Relaxed structures from a DFT study of the etch step (*Si)2(*SiCl)GeCl + HCl(g) → (*Si)(*SiCl)GeCl2 + *SiH (HCl breaking the Ge-Si back bond; Ge in place of the reacting Si atom) on Si(100)-(2×1), with one Cl on each dimer atom

They can include metastable forms and reference structures, such as a clean host or a free molecule. Learned potentials proposed many of the starting structures, and made any amorphous part.

A slab (Cl9GeH17Si55), relaxed in r2SCAN+rVV10 with the first 32 atoms held:
82
Lattice="10.8715 0 0 0 10.8715 0 0 0 27.5" pbc="T T F"
H 0.805 0.805 6.004
H 6.24 0.804 6
H 1.913 1.913 6.004
H 7.35 1.914 6
H 3.523 3.523 6.004
H 8.958 3.522 6
H 4.63 4.63 6.004
H 10.068 4.632 6
H 0.804 6.24 6
H 6.241 6.241 6.004
H 1.914 7.35 6
H 7.348 7.348 6.004
H 3.522 8.958 6
H 8.959 8.959 6.004
H 4.632 10.068 6
H 10.066 10.066 6.004
Si 0 0 6.927
Si 5.436 0 6.927
Si 2.718 2.718 6.927
Si 8.154 2.718 6.927
Si 0 5.436 6.927
Si 5.436 5.436 6.927
Si 2.718 8.154 6.927
Si 8.154 8.154 6.927
Si 4.077 1.359 8.286
Si 9.513 1.359 8.286
Si 1.359 4.077 8.286
Si 6.795 4.077 8.286
Si 4.077 6.795 8.286
Si 9.513 6.795 8.286
Si 1.359 9.513 8.286
Si 6.795 9.513 8.286
Si 8.131 0.022 9.643
Si 5.455 2.698 9.645
Si 10.852 2.738 9.642
Si 8.175 5.414 9.641
Si 2.697 5.457 9.643
Si 0.022 8.131 9.643
Si 5.415 8.173 9.642
Si 2.74 10.85 9.641
Si 1.361 1.357 10.924
Si 4.075 4.079 10.929
Si 6.797 6.794 10.922
Si 9.513 9.513 10.921
Si 6.793 1.36 11.078
Si 9.512 4.075 11.072
Si 1.36 6.794 11.078
Si 4.078 9.513 11.073
Si 0 -0.001 12.245
Si 5.438 5.438 12.249
Si 8.154 8.155 12.243
Si 2.716 2.717 12.25
Si 8.156 2.718 12.472
Si 10.864 5.438 12.47
Si 2.716 8.16 12.471
Si 5.435 10.869 12.472
Si 9.573 1.287 13.724
Si 4.009 1.415 13.728
Si 1.388 3.99 13.719
Si 6.737 4.144 13.727
Si 4.164 6.763 13.718
Si 9.444 6.862 13.723
Si 6.865 9.45 13.724
Si 1.291 9.578 13.726
Si 2.212 0.499 14.946
Si 0.491 2.2 14.944
Si 4.974 3.179 14.95
Ge 3.235 4.918 14.931
Si 7.653 5.941 14.945
Si 5.952 7.662 14.948
Si 10.369 8.653 14.94
Si 8.659 10.365 14.94
Cl 2.707 0.003 16.878
Cl 0 2.71 16.876
Cl 5.47 2.687 16.878
Cl 8.166 5.448 16.872
Cl 10.858 8.15 16.872
Cl 5.449 8.159 16.877
Cl 8.168 10.862 16.873
Cl 2.752 5.454 16.986
H 0.637 5.273 18.362
Cl 10.856 5.396 19.462

A slab (Cl9GeH17Si55), relaxed in r2SCAN+rVV10 with the first 32 atoms held:
82
Lattice="10.8715 0 0 0 10.8715 0 0 0 27.5" pbc="T T F"
H 0.805 0.805 6.004
H 6.24 0.804 6
H 1.913 1.913 6.004
H 7.35 1.914 6
H 3.523 3.523 6.004
H 8.958 3.522 6
H 4.63 4.63 6.004
H 10.068 4.632 6
H 0.804 6.24 6
H 6.241 6.241 6.004
H 7.348 7.348 6.004
H 1.914 7.35 6
H 3.522 8.958 6
H 8.959 8.959 6.004
H 4.632 10.068 6
H 10.066 10.066 6.004
Si 0 0 6.927
Si 5.436 0 6.927
Si 2.718 2.718 6.927
Si 8.154 2.718 6.927
Si 0 5.436 6.927
Si 5.436 5.436 6.927
Si 2.718 8.154 6.927
Si 8.154 8.154 6.927
Si 4.077 1.359 8.286
Si 9.513 1.359 8.286
Si 1.359 4.077 8.286
Si 6.795 4.077 8.286
Si 4.077 6.795 8.286
Si 9.513 6.795 8.286
Si 1.359 9.513 8.286
Si 6.795 9.513 8.286
Si 2.726 0.01 9.634
Si 8.124 0.024 9.642
Si 2.695 5.45 9.649
Si 8.2 5.402 9.646
Si 0.026 8.112 9.641
Si 5.418 8.177 9.631
Si 5.442 2.701 9.651
Si 10.859 2.739 9.652
Si 6.812 6.791 10.893
Si 9.506 9.495 10.894
Si 1.364 1.379 10.959
Si 4.055 4.07 10.956
Si 4.086 9.556 11.024
Si 6.78 1.367 11.081
Si 9.545 4.069 11.109
Si 1.363 6.779 11.093
Si 5.446 5.454 12.213
Si 8.159 8.137 12.227
Si 10.845 10.854 12.212
Si 2.717 2.723 12.342
Si 2.719 8.228 12.389
Si 8.139 2.72 12.476
Si 5.423 10.868 12.479
Si 0.043 5.409 12.555
Si 4.172 6.851 13.591
Si 9.509 1.214 13.685
Si 6.715 4.17 13.712
Si 9.43 6.834 13.72
Si 6.846 9.414 13.7
Si 1.272 9.573 13.681
Si 3.992 1.373 13.794
Si 1.381 3.906 13.896
H 3.215 5.877 14.176
Si 5.92 7.66 14.948
Si 10.371 8.617 14.903
Si 8.641 10.292 14.93
Si 2.159 0.43 14.996
Si 0.355 2.092 14.978
Si 5.1 3.069 15.014
Si 7.624 5.951 14.953
Ge 3.051 4.244 15.696
Cl 6.044 2.35 16.688
Cl 10.319 2.673 16.736
Cl 2.983 6.096 16.814
Cl 10.829 8.097 16.837
Cl 2.68 10.461 16.8
Cl 8.066 5.503 16.909
Cl 5.562 8.273 16.872
Cl 8.263 10.654 16.917
Cl 2.648 2.876 17.353
